Relaxed surfaces of FeB (Cmcm)

Miller indices refer to the conventional cell with roughly a = 3.0 Å, b = 7.7 Å, c = 3.0 Å. A slab's termination, or an adsorbate's site, needn't be the most stable one. Unless it was free, the lattice is the bulk crystal's, which may come from another functional.

A (111) slab with H added as an adsorbate (B30Fe30H, net moment 62.6 μB), relaxed in r2SCAN with the first 30 atoms held:
61
Lattice="5.1026 3.9875 0 -7.0916 3.9875 0 0 0 22.823" pbc="T T F"
B -0.003 0.563 5.836
B -3.03 4.55 5.836
B 1.035 4.55 5.836
Fe -3.007 2.463 6.086
Fe 1.058 2.463 6.086
Fe -1.969 6.451 6.086
B -0.972 1.908 6.293
B -3.999 5.896 6.293
B 0.066 5.896 6.293
Fe -5.105 4.073 6.385
Fe -1.04 4.073 6.385
Fe 3.024 4.073 6.385
B -4.166 2.711 7.758
B -0.101 2.711 7.758
B -3.128 6.698 7.758
Fe -0.008 0.58 7.985
Fe -3.034 4.568 7.985
Fe 1.03 4.568 7.985
Fe -2.083 2.174 8.358
Fe 1.982 2.174 8.358
Fe -1.045 6.161 8.358
B -5.063 4.023 8.549
B -0.999 4.023 8.549
B 3.066 4.023 8.549
B -1.085 0.849 9.804
B -4.111 4.837 9.804
B -0.047 4.837 9.804
Fe -4.066 2.696 9.936
Fe -0.001 2.696 9.936
Fe -3.028 6.683 9.936
Fe -6.138 4.324 10.384
Fe -2.074 4.326 10.389
Fe 1.988 4.323 10.385
B -2.039 2.183 10.519
B 2.04 2.178 10.519
B -0.993 6.168 10.513
B -5.139 2.997 11.764
B -1.077 2.998 11.764
B 2.991 2.999 11.767
Fe -1.033 0.862 11.953
Fe -4.06 4.839 11.97
Fe 0.01 4.844 11.961
Fe 0.966 2.459 12.33
Fe -2.07 6.443 12.325
Fe -3.1 2.458 12.376
B -6.048 4.315 12.551
B -1.981 4.31 12.563
B 2.104 4.312 12.565
Fe -5.141 2.937 13.901
Fe -0.995 2.939 13.892
Fe 3.028 2.936 13.936
B -5.174 5.108 14
B -1.103 5.101 14.021
B 2.947 5.12 14.025
Fe -0.11 0.564 14.228
Fe 0.921 4.538 14.236
Fe -3.139 4.554 14.261
B 0.964 2.46 14.487
B -2.08 6.445 14.481
B -3.106 2.448 14.575
H -3.107 3.236 15.564
